Relaxed structures from a DFT study of one Ru atom on free-standing monolayer h-BN with a Stone-Wales defect

They can include metastable forms and reference structures, such as a clean host or a free molecule. Learned potentials proposed many of the starting structures, and made any amorphous part.

A slab (B36N36Ru, net moment 2 μB), relaxed in r2SCAN+rVV10:
73
Lattice="14.9964 0 0 -7.4982 12.9873 0 0 0 14" pbc="T T F"
N -6.438 12.972 5.591
B 2.019 0.485 6.591
B -7.211 12.702 6.604
N 1.912 1.858 7.099
N -4.361 12.657 7.068
B 4.375 0.378 7.304
N 4.386 1.824 7.348
B 0.658 2.575 7.306
B 3.146 2.561 7.315
B -4.422 11.23 7.304
N 0.628 4.009 7.353
B 1.873 4.715 7.432
N -3.178 10.488 7.431
B 5.628 2.535 7.511
N -1.877 3.958 7.542
N 3.125 3.991 7.465
B -0.639 4.698 7.461
N -0.653 6.143 7.497
N 1.853 6.147 7.529
B -1.905 6.865 7.53
B 0.595 6.862 7.531
N -1.918 8.312 7.528
B -3.167 9.042 7.51
N -5.692 10.514 7.514
B -1.914 11.197 7.479
N -1.892 12.638 7.476
B 6.856 0.366 7.582
N 6.872 1.809 7.591
N -0.548 1.877 7.615
N 5.621 3.975 7.594
B 4.37 4.698 7.577
B 11.867 4.684 7.595
N -3.148 6.137 7.566
B 3.099 6.851 7.644
B 10.599 6.866 7.602
N -4.416 8.32 7.567
N 0.584 8.302 7.591
B -0.666 9.027 7.558
B 9.332 9.049 7.618
N -0.669 10.469 7.566
B 8.015 11.157 7.636
N 9.372 1.798 7.741
B 8.124 2.523 7.67
B 10.635 2.51 7.743
B 13.143 2.499 7.653
N 8.121 3.968 7.677
N 10.622 3.958 7.669
B 6.87 4.69 7.668
B 9.371 4.685 7.671
N 4.355 6.134 7.668
N 6.861 6.133 7.73
N 9.359 6.135 7.663
B 8.109 6.854 7.716
N 3.08 8.284 7.736
N 8.097 8.305 7.746
B 1.831 9.014 7.694
B 0.581 11.184 7.665
N 0.598 12.626 7.677
B 9.349 0.354 7.765
N 11.89 1.78 7.821
B 5.603 6.842 7.757
N 1.821 10.453 7.756
N 5.587 8.277 7.866
B 4.323 8.986 7.856
B 6.835 8.986 7.864
N 6.812 10.433 7.931
B 3.065 11.166 7.881
N 3.083 12.609 7.886
B 11.843 0.335 7.997
N 4.295 10.412 7.958
B 5.521 11.128 8.072
N 5.491 12.523 8.276
Ru 14.814 0.148 8.409

A slab (B36N36Ru), relaxed in r2SCAN+rVV10:
73
Lattice="14.9964 0 0 -7.4982 12.9873 0 0 0 14" pbc="T T F"
B -7.149 12.916 5.375
N 1.398 0.102 6.152
Ru 7.127 12.957 7.308
B 2.028 0.477 7.402
N 1.919 1.872 7.838
N -0.583 1.823 7.892
B 0.658 2.55 7.971
N -4.381 12.65 7.957
B 13.128 2.48 8.111
B 3.135 2.556 8.142
B -4.413 11.225 8.12
B 4.355 0.373 8.188
N 4.374 1.818 8.212
N -1.884 3.941 8.196
N 0.617 3.976 8.202
B -0.643 4.679 8.244
N -5.692 10.512 8.193
B 8.027 11.154 8.189
N 11.867 1.774 8.251
B 10.618 2.506 8.334
N 3.114 3.982 8.343
N 10.609 3.953 8.305
B 1.859 4.694 8.331
B 11.86 4.671 8.265
N -3.153 6.125 8.295
N -0.659 6.125 8.344
N 9.35 6.129 8.349
B -1.909 6.851 8.336
B 10.593 6.856 8.313
N -4.421 8.312 8.295
B -3.169 9.032 8.315
B 9.326 9.039 8.29
N -3.179 10.479 8.278
B 11.836 0.33 8.39
B 6.842 0.36 8.442
N 6.859 1.803 8.423
N 9.36 1.794 8.434
B 5.615 2.528 8.359
B 8.112 2.519 8.427
N 5.611 3.97 8.424
N 8.11 3.964 8.407
B 4.359 4.69 8.439
B 6.86 4.685 8.435
B 9.36 4.68 8.357
B 0.587 6.847 8.435
B 8.101 6.848 8.395
N -1.922 8.3 8.371
N 8.089 8.3 8.366
B -0.672 9.017 8.449
B 6.828 8.987 8.423
N 6.808 10.437 8.374
B -1.92 11.19 8.365
N 5.53 12.547 8.356
N -1.909 12.631 8.366
B 9.338 0.351 8.509
N 1.841 6.129 8.452
N 4.347 6.128 8.522
N 6.853 6.13 8.456
B 3.088 6.841 8.532
B 5.595 6.84 8.51
N 0.576 8.29 8.505
N 5.584 8.281 8.529
N -0.677 10.46 8.466
B 5.527 11.143 8.478
B 0.574 11.178 8.538
N 0.586 12.621 8.521
N 3.075 8.278 8.601
B 1.824 9.007 8.581
B 4.321 8.989 8.598
N 1.818 10.449 8.608
N 4.305 10.423 8.625
B 3.066 11.169 8.61
N 3.079 12.611 8.552

A slab (B36N36Ru), relaxed in r2SCAN+rVV10:
73
Lattice="14.9964 0 0 -7.4982 12.9873 0 0 0 14" pbc="T T F"
N 1.281 0.32 5.718
Ru 14.115 0.58 6.02
B -6.9 12.277 6.263
B 2.1 0.593 6.882
B 8.078 10.965 7.24
N 5.421 12.528 7.156
N -0.628 1.977 7.276
N -4.361 12.66 7.398
N 1.909 1.889 7.519
B 5.551 11.139 7.536
B 11.789 0.333 7.556
N 11.848 1.8 7.645
B 0.648 2.588 7.572
B 13.093 2.568 7.616
N -5.65 10.421 7.63
N 6.812 10.39 7.592
B -4.408 11.206 7.587
B 4.355 0.373 7.768
N 4.36 1.818 7.911
B 10.605 2.521 7.896
B 3.121 2.563 7.888
N -1.903 3.982 7.92
B 9.347 9.007 7.942
N 4.332 10.449 7.909
N -3.173 10.483 7.859
N 3.069 12.622 7.879
B 9.332 0.362 7.998
N 9.352 1.805 7.997
N 0.61 3.988 7.954
N 10.601 3.963 8.015
B -0.648 4.7 8.007
B 11.845 4.695 8.026
B -3.164 9.037 8.005
B 6.828 8.993 7.965
B -1.915 11.193 7.957
B 3.081 11.179 7.964
N -1.909 12.635 7.956
B 6.838 0.366 8.053
N 6.851 1.808 8.092
B 5.601 2.53 8.082
B 8.102 2.527 8.092
N 3.104 3.983 8.137
B 1.852 4.702 8.121
B 9.351 4.686 8.12
N -3.153 6.136 8.111
N -0.657 6.14 8.135
B -1.907 6.865 8.122
B 10.595 6.856 8.118
N -4.403 8.299 8.053
N -1.915 8.312 8.102
N 5.586 8.291 8.147
N 8.092 8.295 8.054
B -0.663 9.029 8.123
B 4.337 9.017 8.104
N -0.668 10.47 8.078
N 1.836 10.465 8.109
B 0.585 11.188 8.093
N 0.586 12.63 8.078
N 5.6 3.971 8.2
N 8.101 3.969 8.152
B 4.351 4.696 8.225
B 6.85 4.69 8.211
N 1.843 6.141 8.23
N 6.848 6.134 8.236
N 9.348 6.131 8.157
B 0.592 6.862 8.192
B 5.594 6.853 8.241
B 8.097 6.853 8.166
N 0.586 8.306 8.192
N 3.089 8.303 8.218
B 1.837 9.024 8.178
N 4.345 6.137 8.282
B 3.094 6.86 8.259

A slab (B36N36Ru), relaxed in r2SCAN+rVV10:
73
Lattice="14.9964 0 0 -7.4982 12.9873 0 0 0 14" pbc="T T F"
Ru 6.875 11.906 6.073
B 4.372 0.359 7.829
B 6.869 0.359 7.823
B 9.365 0.359 7.832
B 14.367 0.376 7.84
N -0.629 1.821 7.847
N 1.872 1.806 7.84
N 4.37 1.803 7.824
N 6.869 1.802 7.819
N 9.367 1.803 7.827
N 11.866 1.807 7.845
B 0.62 2.531 7.842
B 3.121 2.526 7.829
B 5.62 2.524 7.82
B 8.118 2.524 7.822
B 10.616 2.526 7.833
B 13.118 2.531 7.844
N -1.88 3.972 7.836
N 0.622 3.972 7.834
N 3.12 3.968 7.824
N 5.619 3.966 7.819
N 8.118 3.966 7.821
N 10.617 3.968 7.827
B -0.629 4.691 7.834
B 1.871 4.69 7.829
B 4.37 4.688 7.823
B 6.869 4.687 7.822
B 9.368 4.688 7.824
B 11.867 4.69 7.831
N -3.128 6.131 7.829
N -0.629 6.133 7.829
N 1.869 6.131 7.828
N 4.369 6.13 7.826
N 6.869 6.13 7.827
N 9.369 6.13 7.827
B 5.618 6.85 7.832
B 8.12 6.85 7.833
B -1.879 6.853 7.83
B 0.62 6.853 7.829
B 3.118 6.851 7.83
B 10.619 6.851 7.831
N -4.374 8.292 7.836
N -1.878 8.295 7.829
N 0.619 8.295 7.829
N 3.115 8.292 7.835
N 5.616 8.291 7.844
N 8.121 8.291 7.845
B -3.126 9.016 7.833
B -0.629 9.017 7.829
B 1.867 9.016 7.833
B 4.363 9.014 7.843
B 9.375 9.014 7.844
N -5.611 10.45 7.847
N -3.123 10.458 7.834
N -0.629 10.459 7.828
N 1.865 10.458 7.835
N 4.353 10.451 7.845
B -4.372 11.178 7.842
B -1.877 11.181 7.829
B 0.618 11.181 7.83
B 3.114 11.178 7.843
B 5.605 11.174 7.839
B 8.133 11.173 7.84
N -4.374 12.624 7.841
N -1.878 12.625 7.824
N 0.619 12.625 7.826
N 3.115 12.624 7.844
B 1.882 0.366 7.858
B 11.856 0.366 7.863
B 6.869 9.003 7.863
N 6.869 10.448 7.927
N -6.868 12.631 7.925
N 5.609 12.631 7.927

A slab (B36N36Ru), relaxed in r2SCAN+rVV10:
73
Lattice="14.9964 0 0 -7.4982 12.9873 0 0 0 14" pbc="T T F"
Ru -0.364 3.366 5.926
N 6.786 10.261 6.358
B 5.544 11.019 6.472
B 6.827 8.863 6.553
N 4.289 10.362 6.554
N 5.57 8.187 6.669
B 4.319 8.932 6.7
B 7.924 11.069 6.673
N 5.676 12.443 6.675
N 8.108 8.222 6.752
B 3.087 11.142 6.773
B 11.971 0.273 6.907
B 8.137 6.792 6.942
B 9.316 9.009 6.894
N -5.754 10.479 6.905
N 1.822 10.456 6.924
B 7.117 12.532 6.902
N 3.161 12.584 6.879
N 6.884 6.083 7.022
B 5.615 6.792 6.971
N 3.078 8.271 6.968
B 1.831 9.019 7.039
B 9.403 0.325 7.05
N 9.395 6.087 7.087
N -4.423 8.303 7.085
B 0.574 11.188 7.059
N 0.61 12.626 7.101
B 6.847 0.359 7.248
N 11.998 1.71 7.162
N 9.439 1.763 7.158
B 8.177 2.489 7.235
B 10.725 2.454 7.195
N 8.168 3.931 7.21
B 9.425 4.64 7.178
B 6.91 4.658 7.22
N 4.376 6.133 7.25
B 10.62 6.844 7.158
N 0.581 8.335 7.248
B -3.202 9.067 7.184
B -0.683 9.056 7.23
N -3.25 10.527 7.194
N -0.7 10.496 7.154
B -1.968 11.22 7.219
B -4.539 11.258 7.173
N 6.902 1.796 7.319
B 13.269 2.449 7.35
N 10.687 3.913 7.251
N -3.123 6.127 7.332
B 3.12 6.868 7.258
N -1.939 8.346 7.285
N -1.951 12.661 7.299
N 5.66 3.971 7.425
B 11.912 4.666 7.383
B -1.902 6.899 7.398
N -4.556 12.72 7.421
B 4.285 0.402 7.469
N 0.296 0.588 7.47
B 5.664 2.529 7.471
B 4.422 4.727 7.511
B 0.606 6.913 7.471
N 4.403 1.839 7.637
N -1.828 3.942 7.605
N -0.646 6.21 7.569
N 1.882 6.21 7.554
B 1.774 0.639 7.657
N -0.345 1.871 7.682
B -0.606 4.763 7.675
N 3.194 4.071 7.83
B 1.935 4.807 7.826
B 3.231 2.637 7.89
B 0.772 2.716 7.974
N 0.676 4.132 8.012
N 1.999 1.979 8.074

A slab (B36N36Ru), relaxed in r2SCAN+rVV10:
73
Lattice="14.9964 0 0 -7.4982 12.9873 0 0 0 14" pbc="T T F"
Ru -6.458 12.752 5.667
B 8.095 11.044 6.691
B 6.954 12.847 6.803
N 6.819 10.36 6.894
B 5.549 11.083 6.936
N 5.557 12.524 6.865
N 4.312 10.416 7.203
B 11.904 0.321 7.265
B 6.846 8.969 7.251
N -5.691 10.445 7.277
B 3.086 11.177 7.334
N 3.117 12.623 7.341
N 8.106 8.267 7.394
B 4.34 9.001 7.431
B 9.341 9.007 7.44
B 9.367 0.36 7.503
N 5.599 8.282 7.452
N 1.828 10.483 7.507
B -4.502 11.235 7.524
B 6.824 0.385 7.649
N 9.41 1.799 7.593
N 11.973 1.753 7.58
B 10.694 2.492 7.64
B 8.129 6.838 7.578
N -4.403 8.302 7.631
N -3.221 10.522 7.639
B 0.574 11.21 7.571
N 0.587 12.651 7.557
N 6.875 1.823 7.715
B 8.15 2.523 7.681
N 10.67 3.94 7.738
N 8.149 3.963 7.72
B 9.408 4.671 7.709
N 6.879 6.132 7.676
N 9.386 6.117 7.666
B 5.627 6.865 7.673
B 10.625 6.851 7.703
N 3.096 8.324 7.664
B 1.84 9.05 7.658
B -3.181 9.063 7.677
B -0.673 9.065 7.749
N -0.691 10.508 7.657
B -1.957 11.229 7.657
N -4.57 12.709 7.68
N -1.966 12.675 7.665
B 4.263 0.415 7.757
N 0.167 0.562 7.825
B 1.697 0.629 7.827
B 5.633 2.552 7.847
B 6.895 4.694 7.768
B 11.915 4.669 7.842
N -3.117 6.128 7.821
N -1.922 8.344 7.78
N 0.587 8.349 7.808
N 4.366 1.853 7.912
B 13.226 2.462 7.869
N 5.64 3.995 7.892
N 4.383 6.181 7.878
B -1.896 6.896 7.874
B 3.126 6.908 7.88
N -1.82 3.94 7.975
B 4.407 4.753 8
N -0.644 6.192 8.022
B 0.607 6.918 7.981
N -0.428 1.879 8.102
B 3.18 2.639 8.137
B -0.62 4.752 8.128
N 1.878 6.223 8.07
N 1.936 1.981 8.22
N 3.164 4.072 8.198
B 1.909 4.803 8.23
B 0.711 2.709 8.282
N 0.653 4.117 8.333

A slab (B36N36Ru), relaxed in r2SCAN+rVV10:
73
Lattice="14.9964 0 0 -7.4982 12.9873 0 0 0 14" pbc="T T F"
B 0.727 2.685 5.717
N 0.668 4.092 5.661
N 1.952 1.957 5.779
N 3.18 4.047 5.792
B 1.925 4.779 5.76
N -0.412 1.854 5.901
B 3.196 2.615 5.857
B -0.605 4.727 5.867
N 1.894 6.199 5.917
N -1.804 3.916 6.022
B 4.423 4.729 5.987
N -0.628 6.168 5.97
B 0.623 6.894 6.009
N 4.382 1.829 6.082
B 13.242 2.438 6.131
B 5.649 2.528 6.146
N 5.656 3.971 6.097
N 4.399 6.158 6.107
B -1.88 6.872 6.12
B 3.142 6.884 6.105
B 4.279 0.391 6.241
N 0.184 0.538 6.179
B 1.713 0.606 6.172
B 11.931 4.645 6.154
B 6.911 4.671 6.222
N -3.101 6.104 6.174
N -1.906 8.32 6.214
N 0.603 8.325 6.182
B -0.657 9.042 6.243
B 6.84 0.361 6.347
N 6.891 1.799 6.28
B 8.166 2.499 6.314
N 8.165 3.94 6.272
N 10.686 3.916 6.258
B 9.424 4.647 6.284
N 6.895 6.108 6.311
N 9.402 6.093 6.326
B 5.644 6.841 6.313
B 10.641 6.827 6.291
N 3.112 8.301 6.321
B -3.165 9.039 6.318
B 1.856 9.026 6.33
N -0.675 10.484 6.337
B -1.941 11.205 6.34
N -4.555 12.686 6.321
N -1.95 12.651 6.333
N 11.989 1.73 6.419
N 9.426 1.775 6.404
B 10.71 2.468 6.357
B 8.145 6.814 6.412
N -4.387 8.278 6.363
N -3.205 10.498 6.358
B 0.59 11.186 6.422
N 0.603 12.627 6.439
B 9.383 0.336 6.493
N 5.615 8.259 6.534
N 1.844 10.459 6.484
B -4.487 11.211 6.474
N 8.122 8.243 6.597
B 4.356 8.978 6.555
B 9.357 8.983 6.555
B 11.919 0.297 6.733
B 6.862 8.945 6.739
N -5.675 10.421 6.721
B 3.102 11.153 6.658
N 3.133 12.599 6.654
N 4.328 10.392 6.786
N 6.834 10.336 7.1
B 5.565 11.058 7.057
N 5.572 12.5 7.133
B 6.969 12.822 7.199
B 8.111 11.018 7.307
Ru -6.447 12.721 8.339

A slab (B36N36Ru, net moment 4 μB), relaxed in r2SCAN+rVV10:
73
Lattice="14.9964 0 0 -7.4982 12.9873 0 0 0 14" pbc="T T F"
B 0.731 2.684 5.716
N 0.672 4.091 5.662
N 1.956 1.955 5.777
N 3.184 4.046 5.797
B 1.929 4.777 5.764
N -0.408 1.853 5.899
B 3.2 2.613 5.858
B -0.601 4.726 5.868
N 1.898 6.197 5.924
N -1.8 3.914 6.021
B 4.426 4.727 5.993
N -0.624 6.167 5.973
B 0.627 6.892 6.014
N 4.385 1.828 6.084
B 13.246 2.437 6.129
B 5.653 2.526 6.149
N 5.66 3.97 6.102
N 4.402 6.156 6.115
B -1.877 6.87 6.121
B 3.145 6.882 6.113
B 4.282 0.39 6.24
N 0.188 0.537 6.177
B 1.716 0.604 6.17
B 11.934 4.643 6.154
B 6.914 4.669 6.226
N -3.098 6.103 6.174
N -1.903 8.318 6.216
N 0.607 8.323 6.187
B -0.654 9.04 6.247
B 6.844 0.359 6.348
N 6.894 1.797 6.282
B 8.169 2.497 6.315
N 8.168 3.938 6.275
N 10.69 3.914 6.257
B 9.428 4.645 6.286
N 6.899 6.106 6.317
N 9.406 6.091 6.328
B 5.647 6.839 6.319
B 10.644 6.825 6.291
N 3.116 8.299 6.329
B -3.161 9.037 6.318
B 1.86 9.024 6.337
N -0.672 10.482 6.34
B -1.937 11.203 6.341
N -1.946 12.649 6.333
N -4.551 12.684 6.319
N 11.993 1.728 6.417
N 9.429 1.774 6.404
B 10.714 2.466 6.356
B 8.149 6.812 6.415
N -4.383 8.276 6.363
N -3.202 10.496 6.358
B 0.594 11.184 6.425
N 0.607 12.625 6.44
B 9.387 0.334 6.494
N 5.618 8.256 6.54
N 1.847 10.457 6.488
B -4.483 11.209 6.474
N 8.125 8.241 6.599
B 4.36 8.976 6.561
B 9.361 8.981 6.555
B 11.923 0.296 6.731
B 6.865 8.943 6.742
N -5.672 10.419 6.72
B 3.105 11.151 6.661
N 3.137 12.597 6.655
N 4.332 10.391 6.79
N 6.838 10.334 7.1
B 5.569 11.057 7.058
N 5.576 12.498 7.131
B 6.973 12.82 7.197
B 8.114 11.017 7.306
Ru -6.444 12.721 8.338

A slab (B36N36Ru), relaxed in r2SCAN+rVV10:
73
Lattice="14.9964 0 0 -7.4982 12.9873 0 0 0 14" pbc="T T F"
Ru 13.127 1.081 6.072
B 11.864 0.349 7.838
B 14.392 0.349 7.841
B 1.887 0.353 7.849
B 4.382 0.356 7.836
B 6.877 0.356 7.834
B 9.373 0.353 7.844
N 1.886 1.799 7.849
N 4.382 1.8 7.833
N 6.878 1.8 7.83
N 9.374 1.799 7.845
B 3.133 2.522 7.838
B 5.63 2.522 7.829
B 8.126 2.521 7.835
B 13.128 2.538 7.84
N -1.868 3.984 7.849
N 0.633 3.969 7.848
N 3.131 3.965 7.833
N 5.63 3.965 7.826
N 8.128 3.965 7.831
N 10.626 3.969 7.846
B -0.619 4.693 7.847
B 1.882 4.688 7.836
B 4.38 4.686 7.828
B 6.879 4.686 7.828
B 9.377 4.688 7.835
B 11.879 4.693 7.846
N -3.119 6.135 7.839
N -0.618 6.135 7.839
N 1.881 6.13 7.831
N 4.38 6.129 7.826
N 6.879 6.129 7.827
N 9.378 6.13 7.832
B 5.63 6.85 7.828
B -1.868 6.853 7.837
B 0.632 6.852 7.834
B 3.131 6.85 7.829
B 8.129 6.85 7.83
B 10.628 6.852 7.835
N -4.367 8.294 7.834
N -1.869 8.295 7.833
N 0.63 8.294 7.832
N 3.129 8.292 7.83
N 5.63 8.292 7.833
N 8.13 8.292 7.833
B -3.118 9.015 7.834
B -0.619 9.015 7.832
B 1.879 9.013 7.833
B 4.379 9.012 7.836
B 6.881 9.012 7.838
B 9.38 9.013 7.837
N -5.613 10.454 7.842
N -3.117 10.457 7.834
N -0.62 10.457 7.832
N 1.876 10.454 7.837
N 4.377 10.454 7.846
N 6.882 10.454 7.849
B -4.365 11.178 7.84
B -1.869 11.179 7.833
B 0.628 11.178 7.836
B 3.124 11.176 7.844
B 8.136 11.176 7.849
N -4.363 12.621 7.842
N -1.869 12.622 7.833
N 0.625 12.621 7.837
N 3.114 12.613 7.847
N -0.608 1.806 7.928
N 11.868 1.806 7.926
B 0.643 2.528 7.865
B 10.617 2.528 7.862
B 5.63 11.166 7.864
N -6.851 12.613 7.851
N 5.63 12.611 7.926

A slab (B36N36Ru), relaxed in r2SCAN+rVV10:
73
Lattice="14.9964 0 0 -7.4982 12.9873 0 0 0 14" pbc="T T F"
Ru 0.593 1.096 6.071
B 1.861 0.364 7.833
B 4.353 0.369 7.848
B 6.848 0.372 7.849
B 14.33 0.364 7.842
N 4.351 1.815 7.849
N 6.847 1.816 7.844
N 9.344 1.816 7.848
B 5.599 2.537 7.844
B 8.095 2.537 7.845
B 0.597 2.553 7.84
N 5.597 3.981 7.841
N 8.095 3.98 7.841
N 10.594 3.981 7.847
B 4.348 4.704 7.845
B 6.846 4.702 7.841
B 9.345 4.702 7.843
B 11.843 4.704 7.85
N -3.153 6.146 7.847
N 4.347 6.146 7.844
N 6.846 6.145 7.84
N 9.345 6.145 7.841
B 5.596 6.866 7.843
B 8.095 6.866 7.841
B 10.594 6.866 7.844
N -4.401 8.308 7.843
N 5.595 8.308 7.845
N 8.095 8.308 7.842
B -3.151 9.029 7.848
B 6.845 9.028 7.846
B 9.346 9.028 7.844
N -5.648 10.47 7.849
N -3.148 10.47 7.849
B -4.395 11.192 7.848
N -4.385 12.629 7.844
N -1.897 12.636 7.849
B 9.343 0.372 7.854
B 11.838 0.369 7.858
N -0.663 1.822 7.929
N 1.857 1.822 7.923
N 11.84 1.815 7.859
B 3.109 2.544 7.864
B 10.592 2.537 7.851
B 13.082 2.544 7.872
N -1.904 3.985 7.857
N 0.597 3.999 7.853
N 3.099 3.985 7.851
B -0.652 4.709 7.856
B 1.847 4.709 7.853
N -0.654 6.151 7.854
N 1.848 6.151 7.853
B -1.903 6.868 7.851
B 0.597 6.869 7.854
B 3.097 6.868 7.85
N -1.902 8.31 7.85
N 0.597 8.311 7.854
N 3.096 8.31 7.852
B -0.652 9.031 7.853
B 1.846 9.031 7.855
B 4.345 9.029 7.852
N -0.651 10.473 7.853
N 1.845 10.473 7.856
N 4.342 10.47 7.855
N 6.843 10.47 7.853
B -1.9 11.194 7.851
B 0.597 11.195 7.854
B 3.094 11.194 7.857
B 5.589 11.192 7.856
B 8.095 11.181 7.865
N -6.901 12.626 7.924
N 0.597 12.638 7.853
N 3.091 12.637 7.857
N 5.579 12.629 7.856
